Relaxed crystal structures

K2PtO2 (Immm), relaxed in HSE06+D3:
{"group": "Immm", "cell": {"a": 3.155, "b": 5.185, "c": 9.983}, "sites": [["K", "4i", 0, 0, 0.333], ["Pt", "2a", 0, 0, 0], ["O", "4j", 0.5, 0, 0.129]]}

Hf2N2S (Immm), relaxed in HSE06+D3:
{"group": "Immm", "cell": {"a": 3.482, "b": 4.098, "c": 11.328}, "sites": [["Hf", "4i", 0, 0, 0.1735], ["N", "4j", 0.5, 0, 0.2793], ["S", "2b", 0, 0.5, 0.5]]}

Ag2ICl2 (Immm), relaxed in HSE06+D3:
{"group": "Immm", "cell": {"a": 3.778, "b": 5.828, "c": 11.482}, "sites": [["Ag", "4i", 0, 0, 0.1814], ["I", "2b", 0, 0.5, 0.5], ["Cl", "4j", 0.5, 0, 0.3277]]}

Y2SeS2 (Immm), relaxed in HSE06+D3:
{"group": "Immm", "cell": {"a": 3.978, "b": 5.317, "c": 12.449}, "sites": [["Y", "4i", 0, 0, 0.1612], ["Se", "2b", 0, 0.5, 0.5], ["S", "4j", 0.5, 0, 0.3083]]}

Lu2Se2S (Immm), relaxed in HSE06+D3:
{"group": "Immm", "cell": {"a": 3.84, "b": 5.521, "c": 11.691}, "sites": [["Lu", "4i", 0, 0, 0.1586], ["Se", "4j", 0.5, 0, 0.3292], ["S", "2b", 0, 0.5, 0.5]]}

Li2PtO2 (Immm), relaxed in HSE06+D3:
{"group": "Immm", "cell": {"a": 3.03, "b": 3.679, "c": 8.859}, "sites": [["Li", "4i", 0, 0, 0.3051], ["Pt", "2a", 0, 0, 0], ["O", "4j", 0.5, 0, 0.1511]]}

Na2PdO2 (Immm), relaxed in HSE06+D3:
{"group": "Immm", "cell": {"a": 3.025, "b": 4.447, "c": 9.527}, "sites": [["Na", "4i", 0, 0, 0.3201], ["Pd", "2a", 0, 0, 0], ["O", "4j", 0.5, 0, 0.1399]]}

Li2PdO2 (Immm), relaxed in HSE06+D3:
{"group": "Immm", "cell": {"a": 2.953, "b": 3.633, "c": 9.105}, "sites": [["Li", "4i", 0, 0, 0.2966], ["Pd", "2a", 0, 0, 0], ["O", "4j", 0.5, 0, 0.1503]]}
